Relaxed surfaces of Sc3MgC (Pm-3m)

Miller indices refer to the conventional cell with roughly a = 4.5 Å. A slab's termination, or an adsorbate's site, needn't be the most stable one. Unless it was free, the lattice is the bulk crystal's, which may come from another functional.

A (100) slab (3 C, 3 Mg and 9 Sc atoms), relaxed in LDA with the first 5 atoms held:
15
Lattice="4.5197 0 0 0 4.5197 0 0 0 26.1994" pbc="T T F"
Sc 2.26 0 11.97
Sc 0 2.26 11.97
C 2.26 2.26 11.97
Mg 0 0 14.23
Sc 2.26 2.26 14.23
Sc 2.26 0 7.481
Sc 0 2.26 7.481
C 2.26 2.26 7.549
Mg 0 0 9.672
Sc 2.26 2.26 9.7
Sc 2.26 0 16.483
Sc 0 2.26 16.483
C 2.26 2.26 16.528
Mg 0 0 18.642
Sc 2.26 2.26 18.608

A (111) slab (8 C, 8 Mg and 24 Sc atoms), relaxed in LDA with the first 18 atoms held:
40
Lattice="6.3919 0 0 0 11.0711 0 0 0 25.3379" pbc="T T F"
Mg 0 0 11.364
Sc 3.196 0 11.364
Sc 1.598 2.768 11.364
Sc 4.794 2.768 11.364
Sc 0 5.536 11.364
Mg 3.196 5.536 11.364
Sc 1.598 8.303 11.364
Sc 4.794 8.303 11.364
C 0 3.69 12.669
C 3.196 9.226 12.669
Sc 0 1.845 13.974
Mg 3.196 1.845 13.974
Sc 1.598 4.613 13.974
Sc 4.794 4.613 13.974
Mg 0 7.381 13.974
Sc 3.196 7.381 13.974
Sc 1.598 10.148 13.974
Sc 4.794 10.148 13.974
Sc 0 8.979 8.535
Sc 1.647 0.91 8.718
Sc 4.745 0.91 8.718
Mg 0 3.673 8.717
Mg 3.196 9.143 8.651
Sc 3.196 3.593 8.835
Sc 1.554 6.423 8.845
Sc 4.838 6.423 8.845
C 0 10.868 9.28
C 3.196 1.825 10.089
C 0 7.355 10.051
C 0 0.02 15.249
C 3.196 5.561 15.287
C 3.196 2.049 16.058
Sc 1.642 6.493 16.493
Sc 4.75 6.493 16.493
Sc 0 9.323 16.503
Sc 1.549 0.935 16.62
Sc 4.843 0.935 16.62
Mg 3.196 9.244 16.621
Mg 0 3.773 16.687
Sc 3.196 3.938 16.803

A (310) slab (8 C, 8 Mg and 24 Sc atoms), relaxed in LDA with the first 15 atoms held:
40
Lattice="4.5197 0 0 0 14.2927 0 0 0 27.0488" pbc="T T F"
Sc 2.26 2.144 11.738
Sc 2.26 9.29 11.738
Sc 0 0 12.452
C 2.26 0 12.452
Mg 0 7.146 12.452
Sc 2.26 5.002 13.167
Sc 2.26 12.149 13.167
Mg 0 2.859 13.882
Sc 0 10.005 13.882
C 2.26 10.005 13.882
Sc 2.26 0.715 14.596
Sc 2.26 7.861 14.596
Sc 0 5.717 15.311
C 2.26 5.717 15.311
Mg 0 12.863 15.311
Sc 2.26 0.476 7.573
Sc 0 12.794 8.301
C 2.26 12.837 8.28
Sc 2.26 10.664 8.91
Sc 2.26 3.602 9.003
Mg 0 1.438 9.525
Sc 0 8.551 9.601
C 2.26 8.607 9.687
Sc 2.26 6.491 10.338
Sc 2.26 13.53 10.353
Sc 0 4.309 11.032
C 2.26 4.298 10.967
Mg 0 11.384 11.029
Sc 2.26 3.576 15.976
Sc 2.26 10.659 16.078
Sc 0 1.458 16.733
Mg 0 8.499 16.677
C 2.26 1.478 16.794
Sc 2.26 6.376 17.302
Sc 2.26 13.607 17.53
Mg 0 4.306 18.03
C 2.26 11.566 17.977
Sc 0 11.477 18.124
Sc 2.26 2.27 18.718
Mg 0 0.236 19.529

A (211) slab (6 C, 6 Mg and 18 Sc atoms), relaxed in LDA with the first 13 atoms held:
30
Lattice="6.3919 0 0 0 7.8284 0 0 0 25.9711" pbc="T T F"
Mg 0 2.609 11.14
Sc 3.196 2.609 11.14
C 0 6.524 11.14
Sc 1.598 5.219 12.063
Sc 4.794 5.219 12.063
Sc 0 0 12.986
Mg 3.196 0 12.986
C 3.196 3.914 12.986
Sc 1.598 2.609 13.908
Sc 4.794 2.609 13.908
C 0 1.305 14.831
Mg 0 5.219 14.831
Sc 3.196 5.219 14.831
Mg 0 0.122 7.6
Sc 3.196 7.808 7.656
Sc 1.666 2.578 8.409
Sc 4.726 2.578 8.409
C 3.196 1.308 9.289
Mg 3.196 5.205 9.301
Sc 0 5.31 9.381
Sc 1.607 0.004 10.256
Sc 4.785 0.004 10.256
Sc 1.644 0.036 15.702
Sc 4.748 0.036 15.702
C 3.196 6.483 16.555
Sc 0 2.437 16.773
Mg 3.196 2.678 16.839
C 0 4.488 16.831
Sc 1.664 5.397 17.636
Sc 4.728 5.397 17.636
